Relaxed structures from a DFT study of P substituting for Al at the metastable form of the coincidence interface of RuAl(110) with O-terminated α-quartz SiO2(0001)

They can include metastable forms and reference structures, such as a clean host or a free molecule. Learned potentials proposed many of the starting structures, and made any amorphous part.

A slab (Al65O72PRu66Si30, net moment 7.1 μB), relaxed in r2SCAN with the first 38 atoms held:
234
Lattice="0 8.4365 0 -14.9137 0 0 0 0 36.83" pbc="T T F"
Si -7.109 1.477 15.143
Si -12.149 1.539 15.18
Si -4.589 5.694 15.153
Si -9.642 5.775 15.157
Si -14.53 5.957 15.245
Si -2.191 1.655 15.305
O -5.841 2.028 15.995
O -3.254 6.054 16.011
O -13.243 0.809 16.136
O -10.845 1.827 16.102
O -10.687 4.999 16.139
O -5.65 5.104 16.231
O -13.221 6.101 16.18
O -8.434 6.204 16.172
O -8.008 0.705 16.287
O -0.905 1.721 16.315
O -3.345 1.263 16.419
O -0.666 5.483 16.441
Al -2.251 5.518 17.443
Al -5.066 1.272 17.483
Al -14.29 1.354 17.501
Ru -9.938 3.483 17.603
Ru -6.444 3.463 17.618
Al -10.987 1.09 17.748
Al -8.128 5.328 17.744
Al -11.145 5.762 17.732
Ru -9.379 7.643 17.661
Ru -12.75 7.711 17.687
Ru -3.587 7.673 17.713
Al -8.199 1.656 17.82
Ru -0.695 3.489 17.815
Al -14.022 5.457 17.786
Ru -6.732 7.784 17.778
Al -2.129 1.328 17.915
Ru -3.637 3.45 17.902
Al -5.231 5.747 17.865
Ru -0.716 7.587 17.907
Ru -12.616 3.34 17.99
O -3.821 2.892 6.538
O -10.697 7.766 6.498
O -8.728 2.831 6.585
O -1.264 7.031 6.571
O -6.33 7.069 6.591
O -13.502 3.03 6.667
O -9.626 2.01 7.648
O -4.757 2.113 7.598
O -12.023 5.123 7.561
O -2.283 6.342 7.616
O -7.226 6.281 7.682
O -12.547 6.458 7.762
Si -13.15 3.913 7.93
Si -11.303 7.563 7.979
Si -8.735 3.277 8.138
Si -3.82 3.35 8.088
Si -6.302 7.539 8.137
Si -1.307 7.548 8.103
O -1.893 0.548 8.482
O -12.096 0.376 8.633
O -4.467 4.713 8.587
O -6.962 0.453 8.654
O -9.455 4.585 8.671
O -14.401 4.664 8.665
O -12.457 2.995 9.099
O -7.485 2.983 9.123
O -2.606 3.001 9.089
O -10.19 7.08 9.072
O -5.051 7.221 9.11
O -0.147 7.215 9.165
Si -12.057 1.569 9.706
Si -2.03 1.615 9.682
Si -4.547 5.823 9.747
Si -6.997 1.594 9.786
Si -14.494 5.815 9.768
Si -9.589 5.758 9.758
O -10.56 1.692 10.326
O -0.614 1.909 10.381
O -8.135 6.03 10.433
O -5.543 1.827 10.461
O -13.072 6.062 10.486
O -3.117 6.085 10.457
O -3.047 1.03 10.808
O -8.038 1.142 10.941
O -13.062 1.203 10.948
O -5.605 5.308 10.859
O -0.61 5.372 10.946
O -10.582 5.28 10.954
Si -9.539 1.323 11.505
Si -4.47 1.254 11.523
Si -7.061 5.506 11.521
Si -14.528 1.447 11.556
Si -12.03 5.562 11.596
Si -2.06 5.599 11.579
O -4.973 8.287 12.147
O -7.488 4.096 12.196
O -2.526 4.18 12.2
O -9.948 8.375 12.235
O -0.192 0.1 12.255
O -12.524 4.219 12.345
O -9.568 2.527 12.595
O -4.3 2.311 12.747
O -14.515 2.571 12.731
O -6.953 6.623 12.692
O -11.962 6.726 12.717
O -2 6.705 12.777
Si -8.537 3.542 13.297
Si -3.447 3.536 13.341
Si -5.948 7.715 13.302
Si -10.984 7.83 13.339
Si -13.544 3.64 13.442
Si -1.097 7.883 13.409
O -6.798 0.495 13.923
O -11.862 0.619 13.9
O -4.43 4.652 13.942
O -9.295 4.821 13.919
O -14.431 4.824 14.111
O -2.047 0.528 14.164
O -7.826 2.78 14.525
O -5.09 7.086 14.511
O -2.516 3.05 14.593
O -10.2 7.173 14.586
O -0.129 7.316 14.581
O -12.749 2.947 14.666
Ru -6.612 1.345 19.707
Ru -12.63 1.453 19.654
Ru -3.616 5.539 19.719
Ru -9.62 5.589 19.739
Ru -0.727 5.64 19.75
Ru -0.627 1.333 19.805
Ru -9.633 1.358 19.78
Ru -3.713 1.391 19.791
Al -8.132 3.475 19.764
Ru -12.596 5.537 19.767
Ru -6.673 5.598 19.783
Al -11.118 7.683 19.751
Al -5.125 7.683 19.808
Al -2.124 3.448 19.904
Al -14.216 3.52 19.94
Al -11 3.499 19.914
Al -5.219 3.498 19.859
Al -14.035 7.691 19.86
Al -8.155 7.696 19.858
Al -2.237 7.737 19.889
Al -8.106 1.345 21.873
Al -14.083 1.364 21.927
Al -11.143 1.377 21.881
Al -5.17 1.372 21.919
Al -2.175 1.356 21.91
Ru -12.611 3.481 21.933
Ru -9.586 3.46 21.937
Ru -6.666 3.482 21.917
Ru -3.664 3.466 21.94
Al -14.121 5.589 21.903
Al -11.095 5.573 21.893
Al -8.162 5.603 21.892
Al -5.125 5.574 21.874
Al -2.181 5.59 21.923
Ru -12.59 7.687 21.897
Ru -9.651 7.703 21.902
Ru -6.629 7.684 21.916
Ru -3.676 7.693 21.933
Ru -0.672 7.693 21.935
Ru -0.698 3.471 21.989
Ru -12.609 1.363 24.014
Ru -9.632 1.374 23.994
Ru -6.642 1.368 24.018
Ru -3.655 1.361 24.041
Ru -0.688 1.368 24.04
Al -11.123 3.474 24.032
Al -5.142 3.467 24.04
Ru -12.611 5.58 23.996
Ru -9.623 5.571 24.018
Ru -6.64 5.571 23.986
Ru -3.663 5.584 24.032
Ru -0.691 5.578 24.036
Al -14.099 7.69 24.038
Al -11.132 7.689 24.02
Al -8.148 7.691 23.996
Al -5.141 7.693 24.03
Al -14.092 3.472 24.07
Al -8.124 3.47 24.057
Al -2.193 3.47 24.095
Al -2.167 7.69 24.051
Al -8.134 1.35 26.065
Al -14.116 1.363 26.119
Al -11.122 1.371 26.087
Al -5.141 1.366 26.13
Al -14.094 5.581 26.092
Al -11.133 5.573 26.078
Al -8.09 5.588 26.09
Al -5.191 5.573 26.081
Ru -9.658 7.683 26.114
Ru -6.631 7.693 26.093
Al -2.177 1.367 26.175
Ru -12.586 3.468 26.168
Ru -9.574 3.479 26.197
Ru -6.667 3.459 26.192
Ru -3.688 3.479 26.202
Ru -0.682 3.485 26.194
Al -2.19 5.574 26.167
Ru -12.619 7.696 26.151
Ru -3.658 7.681 26.163
Ru -0.682 7.676 26.172
Al -8.157 7.71 28.051
Ru -9.649 1.341 28.203
Ru -6.673 1.352 28.226
Al -14.079 3.477 28.224
Al -2.164 3.451 28.217
Ru -12.582 5.563 28.244
Ru -9.653 5.621 28.197
Al -14.078 7.692 28.221
Al -5.148 7.674 28.18
Al -2.19 7.71 28.199
Ru -12.587 1.386 28.274
Al -10.999 3.474 28.27
Al -5.237 3.462 28.293
Ru -6.628 5.623 28.31
Ru -3.733 5.555 28.337
Al -11.216 7.7 28.27
Ru -0.646 1.343 28.366
Ru -3.71 1.377 28.396
Ru -8.093 3.493 28.41
Ru -0.669 5.605 28.399
P -2.254 5.574 29.959
Al -5.282 0.951 30.238
Al -2.158 1.361 30.188
Al -8.208 1.537 30.229
Ru -6.983 7.576 30.167
Ru -9.538 7.694 30.238
Ru -11.042 1.281 30.277
Al -14.021 1.691 30.298
Ru -12.357 3.475 30.328
Al -13.938 5.311 30.281
Al -8.299 5.272 30.272
Ru -11.038 5.692 30.263

A slab (Al65O72PRu66Si30, net moment 7.6 μB), relaxed in r2SCAN with the first 38 atoms held:
234
Lattice="0 8.4365 0 -14.9137 0 0 0 0 36.83" pbc="T T F"
Si -7.109 1.477 15.143
Si -12.149 1.539 15.18
Si -4.589 5.694 15.153
Si -9.642 5.775 15.157
Si -14.53 5.957 15.245
Si -2.191 1.655 15.305
O -5.841 2.028 15.995
O -3.254 6.054 16.011
O -13.243 0.809 16.136
O -10.845 1.827 16.102
O -10.687 4.999 16.139
O -5.65 5.104 16.231
O -13.221 6.101 16.18
O -8.434 6.204 16.172
O -8.008 0.705 16.287
O -0.905 1.721 16.315
O -3.345 1.263 16.419
O -0.666 5.483 16.441
Al -2.251 5.518 17.443
Al -5.066 1.272 17.483
Al -14.29 1.354 17.501
Ru -9.938 3.483 17.603
Ru -6.444 3.463 17.618
Al -10.987 1.09 17.748
Al -8.128 5.328 17.744
Al -11.145 5.762 17.732
Ru -9.379 7.643 17.661
Ru -12.75 7.711 17.687
Ru -3.587 7.673 17.713
Al -8.199 1.656 17.82
Ru -0.695 3.489 17.815
Al -14.022 5.457 17.786
Ru -6.732 7.784 17.778
Al -2.129 1.328 17.915
Ru -3.637 3.45 17.902
Al -5.231 5.747 17.865
Ru -0.716 7.587 17.907
Ru -12.616 3.34 17.99
O -3.819 2.893 6.538
O -10.695 7.762 6.498
O -8.729 2.83 6.587
O -1.263 7.031 6.573
O -6.33 7.068 6.592
O -13.497 3.029 6.668
O -9.628 2.011 7.65
O -4.757 2.114 7.598
O -12.021 5.123 7.561
O -2.282 6.341 7.617
O -7.225 6.28 7.683
O -12.544 6.458 7.765
Si -13.147 3.913 7.931
Si -11.3 7.563 7.98
Si -8.735 3.278 8.139
Si -3.819 3.35 8.088
Si -6.301 7.539 8.137
Si -1.307 7.547 8.105
O -1.894 0.546 8.484
O -12.092 0.378 8.631
O -4.465 4.713 8.589
O -6.961 0.453 8.653
O -9.453 4.587 8.671
O -14.4 4.664 8.665
O -12.456 2.996 9.102
O -7.484 2.983 9.123
O -2.605 3 9.09
O -10.188 7.082 9.074
O -5.05 7.221 9.111
O -0.146 7.214 9.167
Si -12.056 1.569 9.706
Si -2.029 1.614 9.683
Si -4.546 5.823 9.748
Si -6.996 1.594 9.786
Si -14.494 5.813 9.769
Si -9.588 5.758 9.758
O -10.558 1.691 10.327
O -0.612 1.908 10.381
O -8.133 6.031 10.435
O -5.541 1.826 10.46
O -13.072 6.061 10.488
O -3.116 6.086 10.458
O -3.045 1.03 10.811
O -8.036 1.141 10.942
O -13.06 1.201 10.947
O -5.604 5.309 10.86
O -0.61 5.369 10.946
O -10.581 5.278 10.952
Si -9.537 1.324 11.506
Si -4.47 1.254 11.524
Si -7.059 5.506 11.522
Si -14.526 1.446 11.556
Si -12.029 5.562 11.596
Si -2.06 5.599 11.579
O -4.972 8.287 12.148
O -7.487 4.096 12.197
O -2.527 4.18 12.2
O -9.945 8.376 12.238
O -0.191 0.101 12.256
O -12.521 4.22 12.349
O -9.567 2.529 12.594
O -4.301 2.311 12.748
O -14.513 2.572 12.729
O -6.952 6.622 12.694
O -11.961 6.728 12.715
O -1.999 6.704 12.777
Si -8.537 3.543 13.297
Si -3.448 3.536 13.342
Si -5.947 7.715 13.303
Si -10.983 7.831 13.34
Si -13.544 3.641 13.443
Si -1.097 7.883 13.409
O -6.798 0.494 13.923
O -11.862 0.62 13.9
O -4.43 4.652 13.943
O -9.294 4.822 13.919
O -14.431 4.824 14.111
O -2.048 0.527 14.164
O -7.826 2.78 14.525
O -5.089 7.087 14.511
O -2.516 3.05 14.592
O -10.202 7.172 14.588
O -0.129 7.317 14.582
O -12.75 2.947 14.667
Ru -6.614 1.347 19.708
Ru -12.629 1.454 19.655
Ru -3.618 5.541 19.72
Ru -9.619 5.59 19.74
Ru -0.725 5.641 19.748
Ru -0.627 1.335 19.805
Ru -9.633 1.36 19.78
Ru -3.714 1.392 19.791
Al -8.133 3.476 19.764
Ru -12.594 5.538 19.766
Ru -6.674 5.599 19.783
Al -11.115 7.684 19.751
Al -5.128 7.685 19.806
Al -14.214 3.521 19.939
Al -10.999 3.5 19.917
Al -5.221 3.5 19.859
Al -2.126 3.45 19.902
Al -14.034 7.693 19.858
Al -8.156 7.698 19.859
Al -2.237 7.737 19.886
Al -8.112 1.346 21.877
Al -14.08 1.366 21.925
Al -11.136 1.38 21.885
Al -5.174 1.375 21.915
Al -2.177 1.358 21.904
Ru -12.608 3.482 21.936
Ru -9.583 3.464 21.942
Ru -6.67 3.482 21.92
Ru -3.669 3.47 21.939
Al -14.12 5.591 21.897
Al -11.094 5.575 21.894
Al -8.158 5.607 21.898
Al -5.132 5.577 21.873
Al -2.179 5.591 21.918
Ru -12.588 7.689 21.895
Ru -9.65 7.703 21.905
Ru -6.631 7.689 21.917
Ru -3.677 7.694 21.928
Ru -0.673 7.695 21.93
Ru -0.696 3.472 21.985
Ru -12.603 1.365 24.015
Ru -9.63 1.377 24.008
Ru -6.646 1.374 24.021
Ru -3.66 1.365 24.03
Ru -0.69 1.368 24.031
Al -11.112 3.477 24.044
Al -5.156 3.47 24.046
Ru -12.615 5.581 23.992
Ru -9.624 5.573 24.021
Ru -6.637 5.574 23.996
Ru -3.662 5.584 24.018
Ru -0.688 5.58 24.03
Al -14.096 7.694 24.03
Al -11.127 7.69 24.02
Al -8.149 7.694 24.003
Al -5.146 7.695 24.024
Al -2.17 7.691 24.042
Al -14.09 3.471 24.067
Al -8.126 3.476 24.078
Al -2.192 3.473 24.083
Al -14.109 1.366 26.113
Al -11.122 1.377 26.096
Al -8.13 1.354 26.081
Al -5.155 1.375 26.128
Al -14.1 5.581 26.101
Al -11.142 5.574 26.065
Al -8.103 5.606 26.084
Al -5.149 5.574 26.081
Ru -12.62 7.695 26.143
Ru -9.661 7.685 26.128
Ru -6.625 7.694 26.096
Ru -3.663 7.701 26.14
Ru -0.681 7.689 26.149
Al -2.182 1.368 26.166
Ru -12.585 3.474 26.167
Ru -9.561 3.491 26.245
Ru -6.682 3.478 26.237
Ru -3.689 3.467 26.174
Ru -0.685 3.474 26.172
Al -2.194 5.579 26.165
Al -8.141 7.738 28.059
Ru -9.657 1.337 28.217
Ru -6.66 1.355 28.243
Al -14.088 3.473 28.206
Al -2.169 3.483 28.196
Ru -9.636 5.627 28.228
Ru -6.635 5.615 28.247
Al -14.076 7.695 28.212
Al -5.144 7.656 28.2
Al -2.202 7.678 28.18
Ru -0.658 1.337 28.337
Ru -12.597 1.385 28.28
Al -11.013 3.474 28.279
Al -5.207 3.473 28.295
Ru -12.568 5.568 28.261
Ru -3.727 5.558 28.295
Ru -0.632 5.604 28.32
Al -11.227 7.702 28.268
Ru -3.712 1.377 28.375
Ru -8.097 3.483 28.507
P -8.15 5.386 29.975
Al -2.197 5.576 30.125
Al -5.258 0.938 30.24
Al -8.193 1.445 30.237
Al -2.159 1.365 30.176
Ru -6.976 7.566 30.199
Ru -9.575 7.684 30.228
Ru -11.06 1.279 30.29
Al -14.067 1.688 30.285
Ru -12.397 3.46 30.321
Al -14.029 5.279 30.267
Ru -11.113 5.686 30.286

A slab (Al65O72PRu66Si30, net moment 7.1 μB), relaxed in r2SCAN with the first 38 atoms held:
234
Lattice="0 8.4365 0 -14.9137 0 0 0 0 36.83" pbc="T T F"
Si -7.109 1.477 15.143
Si -12.149 1.539 15.18
Si -4.589 5.694 15.153
Si -9.642 5.775 15.157
Si -14.53 5.957 15.245
Si -2.191 1.655 15.305
O -5.841 2.028 15.995
O -3.254 6.054 16.011
O -13.243 0.809 16.136
O -10.845 1.827 16.102
O -10.687 4.999 16.139
O -5.65 5.104 16.231
O -13.221 6.101 16.18
O -8.434 6.204 16.172
O -8.008 0.705 16.287
O -0.905 1.721 16.315
O -3.345 1.263 16.419
O -0.666 5.483 16.441
Al -2.251 5.518 17.443
Al -5.066 1.272 17.483
Al -14.29 1.354 17.501
Ru -9.938 3.483 17.603
Ru -6.444 3.463 17.618
Al -10.987 1.09 17.748
Al -8.128 5.328 17.744
Al -11.145 5.762 17.732
Ru -9.379 7.643 17.661
Ru -12.75 7.711 17.687
Ru -3.587 7.673 17.713
Al -8.199 1.656 17.82
Ru -0.695 3.489 17.815
Al -14.022 5.457 17.786
Ru -6.732 7.784 17.778
Al -2.129 1.328 17.915
Ru -3.637 3.45 17.902
Al -5.231 5.747 17.865
Ru -0.716 7.587 17.907
Ru -12.616 3.34 17.99
O -3.821 2.893 6.539
O -10.695 7.765 6.5
O -8.73 2.829 6.588
O -1.264 7.032 6.573
O -6.329 7.07 6.592
O -13.499 3.032 6.667
O -4.758 2.114 7.599
O -12.022 5.125 7.563
O -2.284 6.343 7.618
O -9.629 2.01 7.651
O -7.225 6.282 7.681
O -12.547 6.459 7.765
Si -13.149 3.915 7.931
Si -11.302 7.564 7.981
Si -8.737 3.277 8.14
Si -3.821 3.351 8.089
Si -6.301 7.54 8.137
Si -1.308 7.548 8.105
O -1.893 0.548 8.483
O -12.094 0.378 8.634
O -4.468 4.714 8.589
O -6.961 0.455 8.653
O -9.454 4.587 8.671
O -14.401 4.666 8.665
O -12.458 2.997 9.101
O -7.486 2.984 9.125
O -2.607 3.001 9.09
O -10.19 7.082 9.075
O -5.051 7.222 9.111
O -0.148 7.215 9.168
Si -12.057 1.571 9.707
Si -2.03 1.615 9.683
Si -4.547 5.824 9.748
Si -6.997 1.594 9.787
Si -14.495 5.815 9.769
Si -9.589 5.758 9.759
O -10.56 1.695 10.328
O -0.614 1.909 10.382
O -8.135 6.031 10.435
O -5.544 1.828 10.462
O -13.073 6.062 10.488
O -3.118 6.086 10.459
O -3.047 1.03 10.809
O -8.039 1.141 10.941
O -13.062 1.204 10.948
O -5.605 5.309 10.86
O -0.611 5.37 10.946
O -10.582 5.278 10.954
Si -9.539 1.323 11.506
Si -4.471 1.254 11.524
Si -7.061 5.506 11.523
Si -14.529 1.447 11.557
Si -12.03 5.561 11.596
Si -2.061 5.598 11.58
O -4.974 8.287 12.148
O -7.489 4.095 12.196
O -2.528 4.18 12.199
O -9.949 8.375 12.235
O -0.193 0.1 12.255
O -12.524 4.218 12.346
O -9.568 2.526 12.596
O -4.301 2.31 12.749
O -14.516 2.57 12.732
O -6.953 6.621 12.694
O -11.962 6.724 12.718
O -2 6.704 12.778
Si -8.537 3.542 13.297
Si -3.448 3.535 13.342
Si -5.948 7.715 13.303
Si -10.984 7.83 13.34
Si -13.545 3.64 13.443
Si -1.098 7.883 13.409
O -6.798 0.495 13.922
O -11.863 0.619 13.9
O -4.43 4.652 13.943
O -9.295 4.821 13.919
O -14.431 4.824 14.111
O -2.048 0.527 14.164
O -7.825 2.78 14.526
O -5.09 7.087 14.511
O -2.516 3.05 14.593
O -10.2 7.173 14.587
O -0.129 7.316 14.582
O -12.749 2.947 14.666
Ru -6.613 1.346 19.706
Ru -12.63 1.454 19.654
Ru -3.616 5.54 19.72
Ru -9.618 5.59 19.741
Ru -0.626 1.334 19.806
Ru -9.633 1.36 19.78
Ru -3.713 1.392 19.791
Al -8.133 3.476 19.764
Ru -12.594 5.538 19.767
Ru -6.674 5.599 19.783
Ru -0.726 5.64 19.752
Al -11.115 7.683 19.753
Al -5.127 7.684 19.807
Al -2.123 3.449 19.902
Al -14.215 3.522 19.939
Al -10.999 3.501 19.914
Al -5.22 3.499 19.858
Al -14.034 7.692 19.857
Al -8.156 7.697 19.859
Al -2.237 7.737 19.886
Al -8.11 1.347 21.877
Al -14.083 1.366 21.928
Al -11.14 1.377 21.879
Al -5.171 1.372 21.913
Al -2.175 1.356 21.906
Ru -12.609 3.482 21.933
Ru -9.587 3.465 21.937
Ru -6.667 3.481 21.915
Ru -3.664 3.468 21.936
Al -14.115 5.59 21.904
Al -11.097 5.577 21.895
Al -8.156 5.604 21.904
Al -5.129 5.575 21.874
Al -2.183 5.59 21.927
Ru -12.591 7.69 21.895
Ru -9.647 7.702 21.906
Ru -6.631 7.686 21.916
Ru -3.677 7.692 21.929
Ru -0.671 7.692 21.929
Ru -0.696 3.473 21.988
Ru -12.604 1.366 24.016
Ru -9.639 1.37 23.998
Ru -6.638 1.361 24.016
Ru -3.658 1.359 24.032
Ru -0.691 1.371 24.035
Al -11.119 3.479 24.034
Al -5.147 3.467 24.032
Ru -12.61 5.583 24.004
Ru -9.63 5.582 24.025
Ru -6.625 5.58 24.006
Ru -3.671 5.586 24.033
Ru -0.686 5.577 24.033
Al -14.098 7.694 24.033
Al -11.128 7.69 24.017
Al -8.144 7.69 24.007
Al -5.149 7.694 24.026
Al -2.164 7.687 24.036
Al -14.083 3.473 24.07
Al -8.126 3.476 24.052
Al -2.199 3.475 24.085
Al -8.137 1.402 26.019
Al -14.107 1.365 26.116
Al -11.122 1.37 26.095
Al -5.155 1.357 26.13
Al -8.096 5.539 26.054
Al -14.096 5.585 26.104
Al -11.129 5.583 26.093
Al -5.171 5.576 26.13
Ru -12.607 7.698 26.14
Ru -3.665 7.696 26.133
Al -2.186 1.37 26.175
Ru -12.575 3.476 26.174
Ru -9.58 3.483 26.212
Ru -6.66 3.459 26.189
Ru -3.698 3.462 26.178
Ru -0.684 3.472 26.168
Al -2.195 5.572 26.165
Ru -9.607 7.685 26.183
Ru -6.675 7.681 26.171
Ru -0.687 7.692 26.152
P -8.156 7.785 27.951
Ru -9.621 1.255 28.195
Ru -6.735 1.308 28.212
Al -14.099 3.479 28.202
Al -2.16 3.475 28.193
Ru -9.618 5.726 28.201
Al -5.047 7.643 28.192
Al -14.082 7.699 28.203
Al -2.206 7.683 28.185
Ru -12.591 1.415 28.28
Al -10.942 3.492 28.297
Al -5.27 3.49 28.297
Ru -3.712 5.532 28.301
Ru -12.578 5.552 28.263
Ru -0.638 5.61 28.315
Ru -6.718 5.672 28.307
Al -11.315 7.711 28.311
Ru -0.659 1.338 28.351
Ru -3.744 1.396 28.396
Ru -8.09 3.505 28.43
Ru -7.135 7.569 29.975
Al -2.193 5.57 30.132
Al -5.356 0.932 30.21
Al -2.169 1.362 30.177
Ru -9.583 7.725 30.22
Ru -11.029 1.346 30.285
Al -14.041 1.714 30.292
Al -8.278 1.689 30.268
Ru -12.378 3.506 30.316
Al -8.381 5.185 30.319
Al -14.048 5.279 30.264
Ru -11.037 5.694 30.272

A slab (Al65O72PRu66Si30, net moment 7.2 μB), relaxed in r2SCAN with the first 38 atoms held:
234
Lattice="0 8.4365 0 -14.9137 0 0 0 0 36.83" pbc="T T F"
Si -7.109 1.477 15.143
Si -12.149 1.539 15.18
Si -4.589 5.694 15.153
Si -9.642 5.775 15.157
Si -14.53 5.957 15.245
Si -2.191 1.655 15.305
O -5.841 2.028 15.995
O -3.254 6.054 16.011
O -13.243 0.809 16.136
O -10.845 1.827 16.102
O -10.687 4.999 16.139
O -5.65 5.104 16.231
O -13.221 6.101 16.18
O -8.434 6.204 16.172
O -8.008 0.705 16.287
O -0.905 1.721 16.315
O -3.345 1.263 16.419
O -0.666 5.483 16.441
Al -2.251 5.518 17.443
Al -5.066 1.272 17.483
Al -14.29 1.354 17.501
Ru -9.938 3.483 17.603
Ru -6.444 3.463 17.618
Al -10.987 1.09 17.748
Al -8.128 5.328 17.744
Al -11.145 5.762 17.732
Ru -9.379 7.643 17.661
Ru -12.75 7.711 17.687
Ru -3.587 7.673 17.713
Al -8.199 1.656 17.82
Ru -0.695 3.489 17.815
Al -14.022 5.457 17.786
Ru -6.732 7.784 17.778
Al -2.129 1.328 17.915
Ru -3.637 3.45 17.902
Al -5.231 5.747 17.865
Ru -0.716 7.587 17.907
Ru -12.616 3.34 17.99
O -3.819 2.892 6.539
O -10.693 7.763 6.5
O -8.732 2.829 6.587
O -1.263 7.032 6.573
O -6.33 7.066 6.593
O -13.5 3.03 6.667
O -4.757 2.113 7.597
O -12.022 5.123 7.561
O -2.283 6.342 7.617
O -9.629 2.009 7.651
O -7.225 6.278 7.684
O -12.546 6.458 7.764
Si -13.149 3.914 7.93
Si -11.301 7.563 7.981
Si -8.737 3.276 8.14
Si -3.82 3.349 8.088
Si -6.302 7.537 8.138
Si -1.307 7.548 8.105
O -1.893 0.547 8.483
O -12.092 0.377 8.633
O -4.467 4.713 8.588
O -6.961 0.452 8.654
O -9.454 4.584 8.674
O -14.401 4.665 8.665
O -12.457 2.995 9.099
O -7.484 2.982 9.123
O -2.606 3 9.09
O -10.189 7.079 9.075
O -5.05 7.221 9.111
O -0.147 7.215 9.167
Si -12.056 1.57 9.706
Si -2.029 1.614 9.683
Si -4.546 5.822 9.748
Si -6.996 1.593 9.786
Si -14.494 5.814 9.769
Si -9.588 5.757 9.76
O -10.559 1.694 10.327
O -0.613 1.909 10.382
O -8.134 6.031 10.435
O -5.542 1.826 10.461
O -13.071 6.061 10.487
O -3.116 6.084 10.458
O -3.045 1.03 10.81
O -8.037 1.141 10.942
O -13.061 1.203 10.947
O -5.604 5.308 10.86
O -0.609 5.371 10.947
O -10.581 5.278 10.956
Si -9.538 1.323 11.506
Si -4.47 1.254 11.524
Si -7.06 5.505 11.523
Si -14.528 1.446 11.556
Si -12.029 5.561 11.597
Si -2.059 5.598 11.579
O -4.972 8.287 12.148
O -7.488 4.095 12.197
O -2.526 4.18 12.2
O -9.948 8.375 12.235
O -0.192 0.1 12.255
O -12.524 4.219 12.346
O -9.568 2.527 12.596
O -4.301 2.311 12.748
O -14.515 2.57 12.732
O -6.952 6.622 12.694
O -11.962 6.725 12.717
O -2 6.704 12.777
Si -8.537 3.542 13.297
Si -3.448 3.536 13.341
Si -5.947 7.715 13.303
Si -10.984 7.83 13.34
Si -13.544 3.64 13.443
Si -1.098 7.883 13.409
O -6.798 0.495 13.922
O -11.862 0.62 13.9
O -4.43 4.652 13.942
O -9.295 4.821 13.919
O -14.431 4.823 14.111
O -2.047 0.527 14.164
O -7.825 2.78 14.526
O -5.089 7.087 14.512
O -2.517 3.05 14.593
O -10.2 7.173 14.587
O -0.129 7.316 14.581
O -12.749 2.947 14.667
Ru -6.612 1.347 19.707
Ru -12.63 1.454 19.652
Ru -3.617 5.542 19.722
Ru -9.617 5.591 19.741
Ru -0.627 1.335 19.805
Ru -9.632 1.36 19.779
Ru -3.714 1.392 19.792
Al -8.13 3.476 19.764
Ru -12.594 5.538 19.765
Ru -6.673 5.6 19.784
Ru -0.729 5.641 19.75
Al -11.115 7.683 19.751
Al -5.126 7.685 19.808
Al -2.127 3.45 19.903
Al -14.217 3.523 19.937
Al -10.998 3.501 19.913
Al -5.219 3.501 19.86
Al -14.036 7.692 19.857
Al -8.154 7.698 19.859
Al -2.238 7.738 19.888
Al -8.105 1.348 21.875
Al -14.085 1.367 21.922
Al -11.139 1.379 21.874
Al -5.172 1.374 21.918
Al -2.179 1.358 21.906
Ru -12.61 3.484 21.93
Ru -9.584 3.465 21.936
Ru -6.665 3.483 21.92
Ru -3.668 3.469 21.942
Al -14.121 5.591 21.9
Al -11.095 5.576 21.893
Al -8.153 5.605 21.903
Al -5.13 5.576 21.881
Al -2.186 5.591 21.929
Ru -12.591 7.69 21.892
Ru -9.647 7.703 21.902
Ru -6.629 7.687 21.918
Ru -3.679 7.693 21.933
Ru -0.674 7.694 21.931
Ru -0.699 3.474 21.986
Ru -12.604 1.366 24.002
Ru -9.633 1.375 23.99
Ru -6.64 1.371 24.025
Ru -3.66 1.362 24.038
Ru -0.692 1.369 24.031
Al -11.118 3.479 24.025
Al -5.148 3.47 24.045
Ru -12.614 5.582 23.994
Ru -9.622 5.576 24.019
Ru -6.631 5.575 24.012
Ru -3.671 5.586 24.042
Ru -0.69 5.581 24.033
Al -14.098 7.693 24.033
Al -11.132 7.689 24.011
Al -8.14 7.692 24.003
Al -5.148 7.694 24.036
Al -2.169 7.689 24.043
Al -14.094 3.474 24.061
Al -8.122 3.476 24.059
Al -2.197 3.475 24.087
Al -14.097 1.365 26.093
Al -11.13 1.377 26.081
Al -8.144 1.351 26.059
Al -5.145 1.37 26.144
Al -14.097 5.586 26.1
Al -11.137 5.575 26.078
Al -8.091 5.594 26.096
Al -5.171 5.572 26.137
Ru -12.615 7.696 26.14
Ru -9.664 7.684 26.111
Ru -6.626 7.702 26.119
Al -2.188 1.371 26.171
Ru -12.585 3.477 26.151
Ru -9.575 3.483 26.194
Ru -6.674 3.458 26.208
Ru -3.689 3.456 26.194
Ru -0.687 3.474 26.172
Al -2.194 5.574 26.171
Ru -3.654 7.703 26.155
Ru -0.687 7.69 26.157
Al -8.185 7.73 28.049
Ru -9.666 1.344 28.187
Al -14.075 3.484 28.191
Al -2.163 3.475 28.206
Ru -9.662 5.622 28.196
Al -5.09 7.626 28.183
Al -14.067 7.69 28.209
Al -2.194 7.69 28.204
Ru -0.632 1.346 28.295
Ru -12.601 1.39 28.278
Ru -6.652 1.37 28.279
Al -11.013 3.477 28.252
Al -5.233 3.524 28.283
Ru -3.693 5.543 28.315
Ru -12.576 5.569 28.265
Ru -0.63 5.606 28.314
Ru -6.675 5.652 28.34
Al -11.222 7.711 28.275
Ru -8.102 3.501 28.428
Ru -3.739 1.372 28.507
P -5.344 0.819 30.081
Al -2.172 5.568 30.142
Ru -6.901 7.589 30.116
Al -1.995 1.403 30.201
Al -8.293 1.586 30.228
Ru -9.52 7.691 30.224
Ru -11.051 1.313 30.286
Al -14.035 1.725 30.292
Ru -12.361 3.505 30.32
Al -14.047 5.263 30.264
Al -8.334 5.283 30.285
Ru -11.044 5.71 30.27
